Relaxed surfaces of RhAl2Zn (P63mc)

Miller indices refer to the conventional cell with roughly a = 4.2 Å, c = 7.9 Å. A slab's termination, or an adsorbate's site, needn't be the most stable one. Unless it was free, the lattice is the bulk crystal's, which may come from another functional.

A (0001) slab (4 Al, 2 Rh and 2 Zn atoms), relaxed in RPBE with the first 4 atoms held:
8
Lattice="4.2395 0 0 -2.1198 3.6715 0 0 0 21.1756" pbc="T T F"
Al 2.12 1.224 6.158
Rh 0 2.448 7.232
Al 0 0 7.291
Zn 2.12 1.224 8.721
Al 0 2.448 9.878
Rh 2.12 1.224 11.286
Al 0 0 11.581
Zn 0 2.448 12.558

A (0001) slab with CO added as an adsorbate (12 Al, 1 C, 1 O, 6 Rh and 6 Zn atoms), relaxed in RPBE with the first 12 atoms held:
26
Lattice="0 7.3431 0 -6.3593 3.6715 0 0 0 21.1756" pbc="T T F"
Zn -4.24 2.448 6.066
Zn 0 2.448 6.066
Zn -2.12 6.119 6.066
Al 0 0 7.062
Al -2.12 3.672 7.062
Al -4.24 7.343 7.062
Rh -2.12 1.224 7.359
Rh -4.24 4.895 7.359
Rh 0 4.895 7.359
Al -4.24 2.448 8.721
Al 0 2.448 8.721
Al -2.12 6.119 8.721
Zn -2.119 1.223 9.901
Zn -4.24 4.895 9.912
Zn 0 4.896 9.901
Rh -4.239 2.456 11.423
Al -2.119 3.671 11.374
Rh -6.352 6.115 11.423
Rh -2.127 6.115 11.422
Al -4.239 7.345 11.374
Al -0.001 7.343 11.379
Al -2.121 1.225 12.489
Al 0 4.894 12.489
Al -4.238 4.896 12.552
C -4.235 4.898 14.579
O -4.233 4.899 15.732

A (0001) slab with CO added as an adsorbate (12 Al, 1 C, 1 O, 6 Rh and 6 Zn atoms), relaxed in RPBE with the first 12 atoms held:
26
Lattice="0 7.3431 0 -6.3593 3.6715 0 0 0 21.1756" pbc="T T F"
Al -2.12 1.224 6.158
Al -4.24 4.895 6.158
Al 0 4.895 6.158
Rh -4.24 2.448 7.232
Rh 0 2.448 7.232
Rh -2.12 6.119 7.232
Al 0 0 7.291
Al -2.12 3.672 7.291
Al -4.24 7.343 7.291
Zn -2.12 1.224 8.721
Zn -4.24 4.895 8.721
Zn 0 4.895 8.721
Al -4.24 2.447 9.9
Al -2.12 6.119 9.9
Al 0 2.447 9.956
Rh -2.115 1.226 11.28
Rh -4.244 4.898 11.28
Rh 0 4.89 11.28
Al 0 0.002 11.571
Al -2.119 3.67 11.571
Al -4.241 7.342 11.571
Zn -4.24 2.448 12.555
Zn -2.12 6.119 12.555
Zn -6.358 6.123 12.666
C -0.025 2.406 14.698
O -0.057 2.355 15.845
